Relaxed structures from a DFT study of cod adsorbed on Ir(111)

They can include metastable forms and reference structures, such as a clean host or a free molecule. Learned potentials proposed many of the starting structures, and made any amorphous part.

A slab (C8H12Ir96), relaxed in rev-vdW-DF2 with the first 64 atoms held:
116
Lattice="10.9144 0 0 -5.4572 9.4522 0 0 0 27.5" pbc="T T F"
Ir 1.364 0.788 6
Ir 4.093 0.788 6
Ir 6.822 0.788 6
Ir 9.55 0.788 6
Ir 0 3.151 6
Ir 2.729 3.151 6
Ir 5.457 3.151 6
Ir 8.186 3.151 6
Ir -1.364 5.514 6
Ir 1.364 5.514 6
Ir 4.093 5.514 6
Ir 6.822 5.514 6
Ir -2.729 7.877 6
Ir 0 7.877 6
Ir 2.729 7.877 6
Ir 5.457 7.877 6
Ir 0 0 8.228
Ir 2.729 0 8.228
Ir 5.457 0 8.228
Ir 8.186 0 8.228
Ir -1.364 2.363 8.228
Ir 1.364 2.363 8.228
Ir 4.093 2.363 8.228
Ir 6.822 2.363 8.228
Ir -2.729 4.726 8.228
Ir 0 4.726 8.228
Ir 2.729 4.726 8.228
Ir 5.457 4.726 8.228
Ir -4.093 7.089 8.228
Ir -1.364 7.089 8.228
Ir 1.364 7.089 8.228
Ir 4.093 7.089 8.228
Ir 0 1.575 10.456
Ir 2.729 1.575 10.456
Ir 5.457 1.575 10.456
Ir 8.186 1.575 10.456
Ir -1.364 3.938 10.456
Ir 1.364 3.938 10.456
Ir 4.093 3.938 10.456
Ir 6.822 3.938 10.456
Ir -2.729 6.301 10.456
Ir 0 6.301 10.456
Ir 2.729 6.301 10.456
Ir 5.457 6.301 10.456
Ir -4.093 8.665 10.456
Ir -1.364 8.665 10.456
Ir 1.364 8.665 10.456
Ir 4.093 8.665 10.456
Ir 1.364 0.788 12.684
Ir 4.093 0.788 12.684
Ir 6.822 0.788 12.684
Ir 9.55 0.788 12.684
Ir 0 3.151 12.684
Ir 2.729 3.151 12.684
Ir 5.457 3.151 12.684
Ir 8.186 3.151 12.684
Ir -1.364 5.514 12.684
Ir 1.364 5.514 12.684
Ir 4.093 5.514 12.684
Ir 6.822 5.514 12.684
Ir -2.729 7.877 12.684
Ir 0 7.877 12.684
Ir 2.729 7.877 12.684
Ir 5.457 7.877 12.684
Ir 5.457 0 14.894
Ir 8.185 0.002 14.897
Ir 1.371 2.359 14.891
Ir 4.108 2.369 14.893
Ir 6.828 2.385 14.917
Ir 9.549 2.363 14.886
Ir 0 4.727 14.886
Ir 2.749 4.727 14.893
Ir 5.481 4.745 14.939
Ir 8.175 4.733 14.918
Ir -1.381 7.073 14.918
Ir 1.362 7.089 14.897
Ir 4.111 7.079 14.917
Ir 6.817 7.059 14.94
Ir -2.727 9.436 14.893
Ir 5.467 9.434 14.893
Ir -1.309 3.907 17.045
Ir 0.015 1.57 17.073
Ir 2.738 1.57 17.078
Ir 5.46 1.562 17.081
Ir 8.197 1.57 17.072
Ir 1.377 3.928 17.073
Ir 4.093 3.902 17.061
Ir 0.01 6.294 17.072
Ir 2.686 6.301 17.057
Ir -4.062 8.683 17.062
Ir -1.352 8.669 17.081
Ir 1.359 8.668 17.076
Ir 4.072 8.702 17.057
Ir 6.839 3.938 17.196
Ir -2.72 6.285 17.198
Ir 5.403 6.333 17.359
C 7.344 4.331 19.256
C -2.809 5.647 19.257
H 3.507 6.144 19.309
H 4.624 8.075 19.31
H 8.08 3.524 19.411
H 4.263 3.903 19.446
H -1.742 5.41 19.413
C 4.602 5.978 19.38
C 5.314 7.208 19.379
H -3.966 8.532 19.447
C 4.836 4.652 20.046
C -4.334 7.663 20.046
C 6.24 4.102 20.28
C -3.161 6.717 20.282
H 6.132 3.012 20.41
H -2.269 7.352 20.416
H 4.298 4.683 21.015
H -4.628 8.115 21.015
H 6.614 4.479 21.252
H -3.307 6.204 21.252

A slab (C8H12Ir96), relaxed in rev-vdW-DF2 with the first 64 atoms held:
116
Lattice="10.9144 0 0 -5.4572 9.4522 0 0 0 27.5" pbc="T T F"
Ir 1.364 0.788 6
Ir 4.093 0.788 6
Ir 6.822 0.788 6
Ir 9.55 0.788 6
Ir 0 3.151 6
Ir 2.729 3.151 6
Ir 5.457 3.151 6
Ir 8.186 3.151 6
Ir -1.364 5.514 6
Ir 1.364 5.514 6
Ir 4.093 5.514 6
Ir 6.822 5.514 6
Ir -2.729 7.877 6
Ir 0 7.877 6
Ir 2.729 7.877 6
Ir 5.457 7.877 6
Ir 0 0 8.228
Ir 2.729 0 8.228
Ir 5.457 0 8.228
Ir 8.186 0 8.228
Ir -1.364 2.363 8.228
Ir 1.364 2.363 8.228
Ir 4.093 2.363 8.228
Ir 6.822 2.363 8.228
Ir -2.729 4.726 8.228
Ir 0 4.726 8.228
Ir 2.729 4.726 8.228
Ir 5.457 4.726 8.228
Ir -4.093 7.089 8.228
Ir -1.364 7.089 8.228
Ir 1.364 7.089 8.228
Ir 4.093 7.089 8.228
Ir 0 1.575 10.456
Ir 2.729 1.575 10.456
Ir 5.457 1.575 10.456
Ir 8.186 1.575 10.456
Ir -1.364 3.938 10.456
Ir 1.364 3.938 10.456
Ir 4.093 3.938 10.456
Ir 6.822 3.938 10.456
Ir -2.729 6.301 10.456
Ir 0 6.301 10.456
Ir 2.729 6.301 10.456
Ir 5.457 6.301 10.456
Ir -4.093 8.665 10.456
Ir -1.364 8.665 10.456
Ir 1.364 8.665 10.456
Ir 4.093 8.665 10.456
Ir 1.364 0.788 12.684
Ir 4.093 0.788 12.684
Ir 6.822 0.788 12.684
Ir 9.55 0.788 12.684
Ir 0 3.151 12.684
Ir 2.729 3.151 12.684
Ir 5.457 3.151 12.684
Ir 8.186 3.151 12.684
Ir -1.364 5.514 12.684
Ir 1.364 5.514 12.684
Ir 4.093 5.514 12.684
Ir 6.822 5.514 12.684
Ir -2.729 7.877 12.684
Ir 0 7.877 12.684
Ir 2.729 7.877 12.684
Ir 5.457 7.877 12.684
Ir 5.462 0.001 14.931
Ir 6.813 2.34 14.911
Ir 9.533 2.345 14.931
Ir 1.371 2.358 14.899
Ir 4.099 2.356 14.899
Ir -2.721 4.72 14.898
Ir 0.005 4.747 14.93
Ir 2.731 4.727 14.898
Ir 5.464 4.715 14.888
Ir -4.079 7.088 14.887
Ir -1.348 7.108 14.909
Ir 1.373 7.116 14.912
Ir 4.094 7.088 14.883
Ir 2.711 9.433 14.91
Ir 5.458 9.448 14.897
Ir -2.717 9.451 14.9
Ir 8.249 1.532 17.099
Ir 0.041 1.564 17.078
Ir 2.739 1.57 17.072
Ir -1.352 3.928 17.083
Ir 1.39 3.911 17.079
Ir 4.107 3.944 17.073
Ir 6.842 3.951 17.067
Ir -2.726 6.276 17.067
Ir 0.065 6.264 17.088
Ir 2.795 6.28 17.072
Ir 5.486 6.285 17.074
Ir -4.089 8.646 17.072
Ir 4.147 8.613 17.07
Ir 5.431 1.598 17.171
Ir -1.385 8.668 17.154
Ir 1.365 8.663 17.384
H 8.136 1.296 18.917
C 7.196 0.565 19.04
H 0.26 6.589 18.968
C 0.39 7.745 19.101
C 6.017 1.488 19.211
C -1.015 8.28 19.208
H 6.393 2.507 19.42
H -1.706 7.442 19.418
H 3.057 0.247 19.936
H 3.268 8.859 20.007
C 2.218 9.133 20.198
C -1.369 9.393 20.178
C 4.982 1.189 20.279
H 2.026 6.973 20.277
C 1.362 7.852 20.287
H 4.336 2.078 20.355
H 7.651 0.256 21.141
H 5.536 1.149 21.238
H 0.784 7.814 21.228
H -1.434 8.937 21.186

A slab (C8H12Ir96), relaxed in rev-vdW-DF2 with the first 64 atoms held:
116
Lattice="10.9144 0 0 -5.4572 9.4522 0 0 0 27.5" pbc="T T F"
Ir 1.364 0.788 6
Ir 4.093 0.788 6
Ir 6.822 0.788 6
Ir 9.55 0.788 6
Ir 0 3.151 6
Ir 2.729 3.151 6
Ir 5.457 3.151 6
Ir 8.186 3.151 6
Ir -1.364 5.514 6
Ir 1.364 5.514 6
Ir 4.093 5.514 6
Ir 6.822 5.514 6
Ir -2.729 7.877 6
Ir 0 7.877 6
Ir 2.729 7.877 6
Ir 5.457 7.877 6
Ir 0 0 8.228
Ir 2.729 0 8.228
Ir 5.457 0 8.228
Ir 8.186 0 8.228
Ir -1.364 2.363 8.228
Ir 1.364 2.363 8.228
Ir 4.093 2.363 8.228
Ir 6.822 2.363 8.228
Ir -2.729 4.726 8.228
Ir 0 4.726 8.228
Ir 2.729 4.726 8.228
Ir 5.457 4.726 8.228
Ir -4.093 7.089 8.228
Ir -1.364 7.089 8.228
Ir 1.364 7.089 8.228
Ir 4.093 7.089 8.228
Ir 0 1.575 10.456
Ir 2.729 1.575 10.456
Ir 5.457 1.575 10.456
Ir 8.186 1.575 10.456
Ir -1.364 3.938 10.456
Ir 1.364 3.938 10.456
Ir 4.093 3.938 10.456
Ir 6.822 3.938 10.456
Ir -2.729 6.301 10.456
Ir 0 6.301 10.456
Ir 2.729 6.301 10.456
Ir 5.457 6.301 10.456
Ir -4.093 8.665 10.456
Ir -1.364 8.665 10.456
Ir 1.364 8.665 10.456
Ir 4.093 8.665 10.456
Ir 1.364 0.788 12.684
Ir 4.093 0.788 12.684
Ir 6.822 0.788 12.684
Ir 9.55 0.788 12.684
Ir 0 3.151 12.684
Ir 2.729 3.151 12.684
Ir 5.457 3.151 12.684
Ir 8.186 3.151 12.684
Ir -1.364 5.514 12.684
Ir 1.364 5.514 12.684
Ir 4.093 5.514 12.684
Ir 6.822 5.514 12.684
Ir -2.729 7.877 12.684
Ir 0 7.877 12.684
Ir 2.729 7.877 12.684
Ir 5.457 7.877 12.684
Ir -1.354 2.35 14.885
Ir 1.371 2.358 14.888
Ir 4.094 2.371 14.889
Ir 6.832 2.354 14.896
Ir -2.724 4.725 14.892
Ir 0.013 4.728 14.883
Ir 2.734 4.748 14.918
Ir 5.453 4.733 14.892
Ir -1.353 7.086 14.894
Ir 1.393 7.083 14.916
Ir 6.81 7.087 14.9
Ir -2.733 9.446 14.89
Ir 0.013 9.441 14.902
Ir 2.741 9.431 14.903
Ir 5.438 9.432 14.927
Ir 4.077 7.1 14.974
Ir 0.026 1.594 17.062
Ir 2.744 1.562 17.072
Ir 5.465 1.571 17.072
Ir 8.197 1.596 17.053
Ir -1.348 3.932 17.072
Ir 1.353 3.909 17.062
Ir 4.112 3.888 17.056
Ir 6.848 3.922 17.072
Ir -2.696 6.289 17.079
Ir 0 6.283 17.066
Ir 5.52 6.292 17.073
Ir -4.047 8.656 17.07
Ir -1.361 8.659 17.077
Ir 1.349 8.659 17.064
Ir 2.748 6.259 17.375
Ir 4.119 8.681 17.383
H 5.638 5.946 19.107
H 1.219 8.982 19.133
H 8.775 0.955 19.328
H 3.534 4.521 19.313
C 3.509 5.627 19.326
C 3.347 9.303 19.339
H 1.415 5.395 19.549
C 2.196 6.163 19.498
C 4.663 8.77 19.499
H -0.017 0.089 19.558
C 4.816 6.151 19.864
C 2.042 8.777 19.884
C 1.856 7.35 20.381
C 5.012 7.575 20.368
H 0.786 7.264 20.633
H 6.086 7.655 20.604
H 7.205 0.009 20.706
H 5.121 5.46 20.677
H 2.396 7.218 21.336
H 4.486 7.7 21.331

A slab (C8H12Ir96), relaxed in rev-vdW-DF2 with the first 64 atoms held:
116
Lattice="10.9144 0 0 -5.4572 9.4522 0 0 0 27.5" pbc="T T F"
Ir 1.364 0.788 6
Ir 4.093 0.788 6
Ir 6.822 0.788 6
Ir 9.55 0.788 6
Ir 0 3.151 6
Ir 2.729 3.151 6
Ir 5.457 3.151 6
Ir 8.186 3.151 6
Ir -1.364 5.514 6
Ir 1.364 5.514 6
Ir 4.093 5.514 6
Ir 6.822 5.514 6
Ir -2.729 7.877 6
Ir 0 7.877 6
Ir 2.729 7.877 6
Ir 5.457 7.877 6
Ir 0 0 8.228
Ir 2.729 0 8.228
Ir 5.457 0 8.228
Ir 8.186 0 8.228
Ir -1.364 2.363 8.228
Ir 1.364 2.363 8.228
Ir 4.093 2.363 8.228
Ir 6.822 2.363 8.228
Ir -2.729 4.726 8.228
Ir 0 4.726 8.228
Ir 2.729 4.726 8.228
Ir 5.457 4.726 8.228
Ir -4.093 7.089 8.228
Ir -1.364 7.089 8.228
Ir 1.364 7.089 8.228
Ir 4.093 7.089 8.228
Ir 0 1.575 10.456
Ir 2.729 1.575 10.456
Ir 5.457 1.575 10.456
Ir 8.186 1.575 10.456
Ir -1.364 3.938 10.456
Ir 1.364 3.938 10.456
Ir 4.093 3.938 10.456
Ir 6.822 3.938 10.456
Ir -2.729 6.301 10.456
Ir 0 6.301 10.456
Ir 2.729 6.301 10.456
Ir 5.457 6.301 10.456
Ir -4.093 8.665 10.456
Ir -1.364 8.665 10.456
Ir 1.364 8.665 10.456
Ir 4.093 8.665 10.456
Ir 1.364 0.788 12.684
Ir 4.093 0.788 12.684
Ir 6.822 0.788 12.684
Ir 9.55 0.788 12.684
Ir 0 3.151 12.684
Ir 2.729 3.151 12.684
Ir 5.457 3.151 12.684
Ir 8.186 3.151 12.684
Ir -1.364 5.514 12.684
Ir 1.364 5.514 12.684
Ir 4.093 5.514 12.684
Ir 6.822 5.514 12.684
Ir -2.729 7.877 12.684
Ir 0 7.877 12.684
Ir 2.729 7.877 12.684
Ir 5.457 7.877 12.684
Ir 2.749 0.001 14.91
Ir 5.467 0.007 14.934
Ir 8.175 0.006 14.922
Ir 1.368 2.347 14.903
Ir 6.822 2.344 14.917
Ir 9.538 2.342 14.911
Ir 4.111 2.352 14.914
Ir -2.723 4.72 14.899
Ir 0.001 4.722 14.897
Ir 2.728 4.718 14.895
Ir 5.459 4.72 14.887
Ir -4.08 7.092 14.893
Ir -1.348 7.11 14.907
Ir 1.368 7.112 14.909
Ir 4.091 7.094 14.894
Ir 5.456 9.449 14.902
Ir 0.014 1.56 17.079
Ir 2.729 1.572 17.08
Ir -1.36 3.923 17.075
Ir 1.371 3.917 17.077
Ir 4.09 3.944 17.067
Ir 6.844 3.981 17.054
Ir 0.019 6.233 17.051
Ir -2.715 6.299 17.076
Ir 2.765 6.271 17.07
Ir 5.474 6.299 17.074
Ir -4.084 8.649 17.079
Ir 4.12 8.639 17.079
Ir 8.188 1.538 17.178
Ir 5.474 1.607 17.189
Ir 1.37 8.605 17.181
Ir -1.346 8.675 17.18
C 6.151 1.994 19.203
H 6.166 3.107 19.219
H 0.664 7.062 19.187
C 0.682 8.179 19.181
C -0.764 8.608 19.247
C 7.594 1.56 19.25
H 8.231 2.419 19.528
H -1.392 7.747 19.536
H 9.012 0.044 19.736
H 3.288 0.691 19.719
C 4.26 0.338 20.107
C 8.028 0.378 20.108
C 5.185 1.553 20.304
C 1.66 8.598 20.283
H 4.53 2.412 20.524
H 2.325 7.74 20.47
H 8.231 0.775 21.123
H -1.426 9.39 21.115
H 5.793 1.401 21.215
H 1.059 8.719 21.203
